Relaxed structures: Pnma GeS(100) on P-6m2 GaSe(0001)

3 cells of GeS(100) on 4 of GaSe(0001), with [010] along [11-20]; the film is strained by +4.4% and −1.5% in the plane and −0.5% along its normal. The learned potential PET-MAD placed the film on the substrate, for up to three pairs of terminations. DFT then relaxed up to 6 Å on each side of the interface, with the rest of the substrate held and the rest of the film rigid, and the same atoms of each slab alone.

The interface (32 Ga, 30 Ge, 30 S and 32 Se atoms), relaxed in r2SCAN+rVV10:
124
Lattice="3.7598 0 0 0 13.0243 0 0 0 69.12" pbc="T T F"
Se 3.759 0.003 6.65
Se 1.879 3.259 6.65
Se 3.759 6.515 6.65
Se 1.879 9.771 6.65
Ga 3.758 2.173 7.812
Ga 1.878 5.429 7.812
Ga 3.758 8.685 7.812
Ga 1.878 11.941 7.812
Ga 0.001 2.171 10.252
Ga 1.881 5.427 10.252
Ga 0.001 8.683 10.252
Ga 1.881 11.939 10.252
Se 0 0 11.413
Se 1.88 3.256 11.413
Se 0 6.512 11.413
Se 1.88 9.768 11.413
Se 1.88 1.085 14.68
Se 0 4.341 14.68
Se 1.88 7.598 14.68
Se 0 10.854 14.68
Ga 0 0 15.838
Ga 1.88 3.256 15.838
Ga 0 6.512 15.838
Ga 1.88 9.768 15.838
Ga 0 0 18.27
Ga 1.88 3.256 18.27
Ga 0 6.512 18.27
Ga 1.88 9.768 18.27
Se 1.88 1.085 19.428
Se 0 4.341 19.428
Se 1.88 7.598 19.428
Se 0 10.854 19.428
Se 0 0 22.695
Se 1.88 3.256 22.695
Se 0 6.512 22.695
Se 1.88 9.768 22.695
Ga 0 2.171 23.853
Ga 1.88 5.427 23.853
Ga 0 8.683 23.853
Ga 1.88 11.939 23.853
Ga 0 2.171 26.284
Ga 1.88 5.427 26.284
Ga 0 8.683 26.284
Ga 1.88 11.939 26.284
Se 0 0 27.441
Se 1.88 3.256 27.441
Se 0 6.512 27.441
Se 1.88 9.768 27.441
Se 1.88 1.085 30.708
Se 0 4.341 30.708
Se 1.88 7.598 30.708
Se 0 10.854 30.708
Ga 0 0.001 31.864
Ga 1.88 3.26 31.872
Ga 0 6.513 31.867
Ga 1.88 9.765 31.859
Ga 0 0.005 34.297
Ga 1.881 3.268 34.311
Ga 0 6.511 34.301
Ga 1.88 9.748 34.285
Se 0 10.841 35.43
Se 1.88 1.086 35.459
Se 0.001 4.348 35.474
Se 1.88 7.592 35.464
Ge 0.006 6.694 38.695
Ge 0.005 2.297 38.768
Ge 0.004 11.125 38.824
S 1.887 5.102 38.948
S 1.885 9.514 38.974
S 1.885 0.728 39.094
S 0.006 7.284 41.018
S 0.006 2.959 41.062
S 0.006 11.604 41.179
Ge 1.887 4.544 41.299
Ge 1.887 8.867 41.295
Ge 1.887 0.161 41.443
Ge 0.001 1.228 44.016
Ge 0.001 5.569 44.016
Ge 0.001 9.911 44.016
S 1.878 2.803 44.297
S 1.878 7.144 44.297
S 1.878 11.486 44.297
S 3.758 0.633 46.365
S 3.758 4.975 46.365
S 3.758 9.316 46.365
Ge 1.874 3.395 46.645
Ge 1.874 7.736 46.645
Ge 1.874 12.078 46.645
Ge 3.75 2.348 49.247
Ge 3.75 6.69 49.247
Ge 3.75 11.031 49.247
S 1.874 0.778 49.533
S 1.874 5.12 49.533
S 1.874 9.461 49.533
S 3.753 2.946 51.587
S 3.753 7.288 51.587
S 3.753 11.629 51.587
Ge 1.877 0.182 51.875
Ge 1.877 4.524 51.875
Ge 1.877 8.865 51.875
Ge 0.001 1.228 54.48
Ge 0.001 5.569 54.48
Ge 0.001 9.911 54.48
S 1.878 2.803 54.761
S 1.878 7.144 54.761
S 1.878 11.486 54.761
S 3.758 0.633 56.829
S 3.758 4.975 56.829
S 3.758 9.316 56.829
Ge 1.874 3.395 57.109
Ge 1.874 7.736 57.109
Ge 1.874 12.078 57.109
Ge 3.75 2.401 59.818
Ge 3.75 6.742 59.818
Ge 3.75 11.084 59.818
S 1.874 0.824 60.102
S 1.874 5.166 60.102
S 1.874 9.507 60.102
S 3.754 3.011 62.134
S 3.754 7.352 62.134
S 3.754 11.693 62.134
Ge 1.874 0.251 62.422
Ge 1.874 4.592 62.422
Ge 1.874 8.934 62.422

The strained slab of Pnma GeS(100) alone (30 Ge and 30 S atoms), relaxed in r2SCAN+rVV10:
60
Lattice="3.7598 0 0 0 13.0243 0 0 0 38.4" pbc="T T F"
Ge 0.013 2.36 7.373
Ge 0.013 6.702 7.374
Ge 0.015 11.044 7.374
S 1.894 0.779 7.642
S 1.893 5.121 7.641
S 1.895 9.462 7.641
S 0.013 2.939 9.694
S 0.013 7.28 9.695
S 0.012 11.622 9.696
Ge 1.893 0.177 9.972
Ge 1.894 4.518 9.972
Ge 1.893 8.86 9.972
Ge 0.023 1.184 12.65
Ge 0.023 5.525 12.65
Ge 0.023 9.867 12.65
S 1.9 2.759 12.931
S 1.9 7.1 12.931
S 1.9 11.442 12.931
S 0.021 0.589 14.999
S 0.021 4.931 14.999
S 0.021 9.272 14.999
Ge 1.896 3.351 15.279
Ge 1.896 7.692 15.279
Ge 1.896 12.034 15.279
Ge 0.012 2.304 17.88
Ge 0.012 6.646 17.88
Ge 0.012 10.987 17.88
S 1.896 0.734 18.167
S 1.896 5.076 18.167
S 1.896 9.417 18.167
S 0.015 2.902 20.221
S 0.015 7.244 20.221
S 0.015 11.585 20.221
Ge 1.899 0.138 20.508
Ge 1.899 4.48 20.508
Ge 1.899 8.821 20.508
Ge 0.023 1.184 23.113
Ge 0.023 5.525 23.113
Ge 0.023 9.867 23.113
S 1.9 2.759 23.394
S 1.9 7.1 23.394
S 1.9 11.442 23.394
S 0.021 0.589 25.462
S 0.021 4.931 25.462
S 0.021 9.272 25.462
Ge 1.896 3.351 25.743
Ge 1.896 7.692 25.743
Ge 1.896 12.034 25.743
Ge 0.012 2.357 28.451
Ge 0.012 6.698 28.451
Ge 0.012 11.04 28.451
S 1.896 0.78 28.736
S 1.896 5.122 28.736
S 1.896 9.463 28.736
S 0.016 2.966 30.767
S 0.016 7.308 30.767
S 0.016 11.649 30.767
Ge 1.896 0.207 31.056
Ge 1.896 4.548 31.056
Ge 1.896 8.889 31.056

The interface (32 Ga, 30 Ge, 30 S and 32 Se atoms), relaxed in r2SCAN+rVV10:
124
Lattice="3.7598 0 0 0 13.0243 0 0 0 69.12" pbc="T T F"
Se 1.879 1.089 6.645
Se 3.759 4.345 6.645
Se 1.879 7.601 6.645
Se 3.759 10.857 6.645
Ga 3.757 0.003 7.807
Ga 1.877 3.259 7.807
Ga 3.757 6.515 7.807
Ga 1.877 9.771 7.807
Ga 0.001 0 10.248
Ga 1.881 3.256 10.248
Ga 0.001 6.512 10.248
Ga 1.881 9.768 10.248
Se 1.88 1.085 11.409
Se 0 4.341 11.409
Se 1.88 7.598 11.409
Se 0 10.854 11.409
Se 0 0 14.676
Se 1.88 3.256 14.676
Se 0 6.512 14.676
Se 1.88 9.768 14.676
Ga 0 2.171 15.833
Ga 1.88 5.427 15.833
Ga 0 8.683 15.833
Ga 1.88 11.939 15.833
Ga 0 2.171 18.264
Ga 1.88 5.427 18.264
Ga 0 8.683 18.264
Ga 1.88 11.939 18.264
Se 0 0 19.422
Se 1.88 3.256 19.422
Se 0 6.512 19.422
Se 1.88 9.768 19.422
Se 1.88 1.085 22.689
Se 0 4.341 22.689
Se 1.88 7.598 22.689
Se 0 10.854 22.689
Ga 0 0 23.847
Ga 1.88 3.256 23.847
Ga 0 6.512 23.847
Ga 1.88 9.768 23.847
Ga 0 0 26.279
Ga 1.88 3.256 26.279
Ga 0 6.512 26.279
Ga 1.88 9.768 26.279
Se 1.88 1.085 27.437
Se 0 4.341 27.437
Se 1.88 7.598 27.437
Se 0 10.854 27.437
Se 0 0 30.704
Se 1.88 3.256 30.704
Se 0 6.512 30.704
Se 1.88 9.768 30.704
Ga 0 2.168 31.854
Ga 1.88 5.428 31.86
Ga 0 8.687 31.867
Ga 1.88 11.941 31.862
Ga 0.001 2.15 34.282
Ga 1.881 5.431 34.294
Ga 0.001 8.693 34.306
Ga 1.878 11.937 34.296
Se 1.881 3.242 35.426
Se 0.001 6.513 35.456
Se 1.88 9.775 35.468
Se 3.758 13.018 35.459
Ge 1.829 12.237 38.702
Ge 1.824 3.645 38.818
Ge 1.824 7.844 38.78
S 3.705 2.035 38.973
S 3.708 10.647 38.958
S 3.705 6.277 39.107
S 1.825 12.831 41.024
S 1.826 8.506 41.074
S 1.824 4.123 41.176
Ge 3.705 1.392 41.296
Ge 3.707 10.093 41.31
Ge 3.705 5.703 41.451
Ge 1.825 2.432 44.02
Ge 1.825 6.774 44.02
Ge 1.825 11.115 44.02
S 3.702 4.007 44.301
S 3.702 8.349 44.301
S 3.702 12.69 44.301
S 1.823 1.838 46.369
S 1.823 6.179 46.369
S 1.823 10.521 46.369
Ge 3.698 0.258 46.649
Ge 3.698 4.599 46.649
Ge 3.698 8.941 46.649
Ge 1.814 3.553 49.251
Ge 1.814 7.894 49.251
Ge 1.814 12.236 49.251
S 3.699 1.983 49.537
S 3.699 6.324 49.537
S 3.699 10.666 49.537
S 1.818 4.151 51.591
S 1.818 8.492 51.591
S 1.818 12.834 51.591
Ge 3.701 1.387 51.878
Ge 3.701 5.728 51.878
Ge 3.701 10.07 51.878
Ge 1.825 2.432 54.483
Ge 1.825 6.774 54.483
Ge 1.825 11.115 54.483
S 3.702 4.007 54.764
S 3.702 8.349 54.764
S 3.702 12.69 54.764
S 1.823 1.838 56.833
S 1.823 6.179 56.833
S 1.823 10.521 56.833
Ge 3.698 0.258 57.113
Ge 3.698 4.599 57.113
Ge 3.698 8.941 57.113
Ge 1.815 3.605 59.822
Ge 1.815 7.947 59.822
Ge 1.815 12.288 59.822
S 3.699 2.029 60.106
S 3.699 6.37 60.106
S 3.699 10.712 60.106
S 1.819 4.215 62.137
S 1.819 8.556 62.137
S 1.819 12.898 62.137
Ge 3.698 1.455 62.426
Ge 3.698 5.796 62.426
Ge 3.698 10.138 62.426
